Relaxed crystal structures

CaPd2Zn4 (P42/mnm), relaxed in r2SCAN:
{"group": "P4_2/mnm", "cell": {"a": 7.46, "c": 4.226}, "sites": [["Ca", "2a", 0, 0, 0], ["Pd", "4f", 0.2753, 0.2753, 0], ["Zn", "8i", 0.1431, 0.5974, 0]]}

Pd3AuZn3In (R3m), relaxed in r2SCAN:
{"group": "R3m", "cell": {"a": 4.401, "c": 21.809}, "sites": [["In", "3a", 0, 0, 0], ["Au", "3a", 0, 0, 0.1311], ["Zn", "3a", 0, 0, 0.2533], ["Pd", "3a", 0, 0, 0.3822], ["Zn", "3a", 0, 0, 0.5042], ["Pd", "3a", 0, 0, 0.6226], ["Zn", "3a", 0, 0, 0.7505], ["Pd", "3a", 0, 0, 0.8733]]}

ScAu3Zn2 (P-3m1), relaxed in r2SCAN:
{"group": "P-3m1", "cell": {"a": 4.468, "c": 5.911}, "sites": [["Sc", "1a", 0, 0, 0], ["Au", "1b", 0, 0, 0.5], ["Au", "2d", "1/3", "2/3", 0.2363], ["Zn", "2d", "1/3", "2/3", 0.7101]]}

Au3Zn2Al (P-3m1), relaxed in r2SCAN:
{"group": "P-3m1", "cell": {"a": 4.464, "c": 5.471}, "sites": [["Al", "1a", 0, 0, 0], ["Au", "1b", 0, 0, 0.5], ["Au", "2d", "1/3", "2/3", 0.1536], ["Zn", "2d", "1/3", "2/3", 0.6545]]}

CuAu2Zn2Ga (P-3m1), relaxed in r2SCAN:
{"group": "P-3m1", "cell": {"a": 4.381, "c": 5.42}, "sites": [["Ga", "1a", 0, 0, 0], ["Cu", "1b", 0, 0, 0.5], ["Au", "2d", "1/3", "2/3", 0.1894], ["Zn", "2d", "1/3", "2/3", 0.6663]]}

LiCuZn4 (Amm2), relaxed in PBEsol:
{"group": "Amm2", "cell": {"a": 4.272, "b": 7.997, "c": 4.573}, "sites": [["Cu", "2a", 0, 0, 0], ["Zn", "4d", 0, 0.3337, 0.0056], ["Li", "2b", 0.5, 0, 0.3404], ["Zn", "4e", 0.5, 0.3367, 0.3486]]}

CuAg5Zn4Ga2 (Pmm2), relaxed in r2SCAN:
{"group": "Pmm2", "cell": {"a": 4.456, "b": 8.632, "c": 4.84}, "sites": [["Ga", "1a", 0, 0, 0], ["Zn", "2g", 0, 0.3454, 0.001], ["Cu", "1b", 0, 0.5, 0.4797], ["Ag", "2g", 0, 0.1822, 0.4927], ["Ga", "1c", 0.5, 0, 0.365], ["Zn", "2h", 0.5, 0.3464, 0.3417], ["Ag", "1d", 0.5, 0.5, 0.8254], ["Ag", "2h", 0.5, 0.1715, 0.8654]]}

Cu2Zn2Ge (P-3m1), relaxed in PBEsol:
{"group": "P-3m1", "cell": {"a": 4.043, "c": 5.036}, "sites": [["Ge", "1a", 0, 0, 0], ["Cu", "2d", "1/3", "2/3", 0.1408], ["Zn", "2d", "1/3", "2/3", 0.6262]]}

Mg3CuAu9Zn7 (Pmmm), relaxed in r2SCAN:
{"group": "Pmmm", "cell": {"a": 4.473, "b": 4.478, "c": 15.805}, "sites": [["Cu", "1e", 0, 0.5, 0], ["Au", "1b", 0.5, 0, 0], ["Zn", "2q", 0, 0, 0.091], ["Zn", "2t", 0.5, 0.5, 0.0915], ["Au", "2r", 0, 0.5, 0.1845], ["Au", "2s", 0.5, 0, 0.1934], ["Mg", "2q", 0, 0, 0.2941], ["Zn", "2t", 0.5, 0.5, 0.2933], ["Au", "2r", 0, 0.5, 0.3962], ["Au", "2s", 0.5, 0, 0.3972], ["Zn", "1c", 0, 0, 0.5], ["Mg", "1h", 0.5, 0.5, 0.5]]}

Ni2Cu4Zn5Ga2 (R-3m), relaxed in r2SCAN:
{"group": "R-3m", "cell": {"a": 4.089, "c": 34.56}, "sites": [["Zn", "3a", 0, 0, 0], ["Cu", "6c", 0, 0, 0.0742], ["Ga", "6c", 0, 0, 0.1459], ["Ni", "6c", 0, 0, 0.2151], ["Zn", "6c", 0, 0, 0.286], ["Cu", "6c", 0, 0, 0.3595], ["Zn", "6c", 0, 0, 0.4338]]}

CuAg5Zn4Al2 (Pmm2), relaxed in PBEsol:
{"group": "Pmm2", "cell": {"a": 4.448, "b": 8.51, "c": 4.755}, "sites": [["Al", "1a", 0, 0, 0], ["Zn", "2g", 0, 0.3441, 0.0086], ["Cu", "1b", 0, 0.5, 0.4947], ["Ag", "2g", 0, 0.1747, 0.4991], ["Al", "1c", 0.5, 0, 0.3771], ["Zn", "2h", 0.5, 0.3445, 0.3598], ["Ag", "1d", 0.5, 0.5, 0.8465], ["Ag", "2h", 0.5, 0.1679, 0.8764]]}

Ag3Zn2Al (P21/m), relaxed in r2SCAN:
{"group": "P2_1/m", "cell": {"a": 8.634, "b": 4.52, "c": 4.852, "beta": 90.48}, "sites": [["Al", "2e", 0.8331, 0.25, 0.8231], ["Zn", "2e", 0.1676, 0.25, 0.8255], ["Zn", "2e", 0.4996, 0.25, 0.8223], ["Ag", "2e", 0.0009, 0.25, 0.3192], ["Ag", "2e", 0.3342, 0.25, 0.3157], ["Ag", "2e", 0.6677, 0.25, 0.3143]]}

CuAg17Zn12Al6 (Pm), relaxed in PBEsol:
{"group": "Pm", "cell": {"a": 8.6, "b": 13.435, "c": 4.76, "beta": 90.11}, "sites": [["Cu", "1a", -0.0004, 0, 0.3168], ["Ag", "1a", 0.3277, 0, 0.3159], ["Ag", "1a", 0.6714, 0, 0.3177], ["Al", "1a", 0.8395, 0, 0.8226], ["Zn", "1a", 0.1607, 0, 0.8227], ["Zn", "1a", 0.4987, 0, 0.822], ["Al", "2c", 0.1612, 0.1622, 0.1836], ["Zn", "2c", 0.8371, 0.1622, 0.1831], ["Zn", "2c", 0.5, 0.1646, 0.1901], ["Ag", "2c", 0.9992, 0.1638, 0.6731], ["Ag", "2c", 0.6662, 0.1659, 0.6969], ["Ag", "2c", 0.3324, 0.1659, 0.6946], ["Al", "2c", 0.8328, 0.3324, 0.8178], ["Zn", "2c", 0.1667, 0.3323, 0.8185], ["Zn", "2c", 0.4985, 0.3333, 0.8165], ["Ag", "2c", -0.0006, 0.3332, 0.3148], ["Ag", "2c", 0.3323, 0.3311, 0.31], ["Ag", "2c", 0.6664, 0.3311, 0.3115], ["Al", "1b", 0.1678, 0.5, 0.1821], ["Zn", "1b", 0.8298, 0.5, 0.1809], ["Zn", "1b", 0.5002, 0.5, 0.1813], ["Ag", "1b", 0.9992, 0.5, 0.6855], ["Ag", "1b", 0.666, 0.5, 0.6856], ["Ag", "1b", 0.3326, 0.5, 0.6846]]}

Ag3Zn2Ga (P21/m), relaxed in r2SCAN:
{"group": "P2_1/m", "cell": {"a": 8.633, "b": 4.51, "c": 4.924, "beta": 90.21}, "sites": [["Ga", "2e", 0.833, 0.25, 0.8286], ["Zn", "2e", 0.1691, 0.25, 0.8251], ["Zn", "2e", 0.4981, 0.25, 0.8279], ["Ag", "2e", 0.0007, 0.25, 0.3212], ["Ag", "2e", 0.3352, 0.25, 0.3192], ["Ag", "2e", 0.6653, 0.25, 0.3188]]}

YAu3Zn2 (P-3m1), relaxed in PBEsol:
{"group": "P-3m1", "cell": {"a": 4.447, "c": 6.304}, "sites": [["Y", "1a", 0, 0, 0], ["Au", "1b", 0, 0, 0.5], ["Au", "2d", "1/3", "2/3", 0.2555], ["Zn", "2d", "1/3", "2/3", 0.6893]]}

YAu3Zn2 (P-3m1), relaxed in r2SCAN:
{"group": "P-3m1", "cell": {"a": 4.453, "c": 6.473}, "sites": [["Y", "1a", 0, 0, 0], ["Au", "1b", 0, 0, 0.5], ["Au", "2d", "1/3", "2/3", 0.2542], ["Zn", "2d", "1/3", "2/3", 0.6815]]}

YAu3Zn2 (Cmmm), relaxed in r2SCAN:
{"group": "Cmmm", "cell": {"a": 5.196, "b": 9.486, "c": 4.524}, "sites": [["Y", "2a", 0, 0, 0], ["Au", "4i", 0, 0.3202, 0], ["Au", "2c", 0.5, 0, 0.5], ["Zn", "4f", 0.25, 0.25, 0.5]]}

YAu3Zn2 (Pmmn), relaxed in r2SCAN:
{"group": "Pmmn", "origin": 2, "cell": {"a": 4.604, "b": 9.449, "c": 10.098}, "sites": [["Y", "2a", 0.25, 0.25, 0.0592], ["Y", "2b", 0.25, 0.75, 0.4174], ["Au", "2a", 0.25, 0.25, 0.7666], ["Au", "2b", 0.25, 0.75, 0.7265], ["Au", "4e", 0.25, 0.0246, 0.5837], ["Au", "4e", 0.25, 0.598, 0.1156], ["Zn", "4e", 0.25, 0.1024, 0.3319], ["Zn", "4e", 0.25, 0.521, 0.86]]}
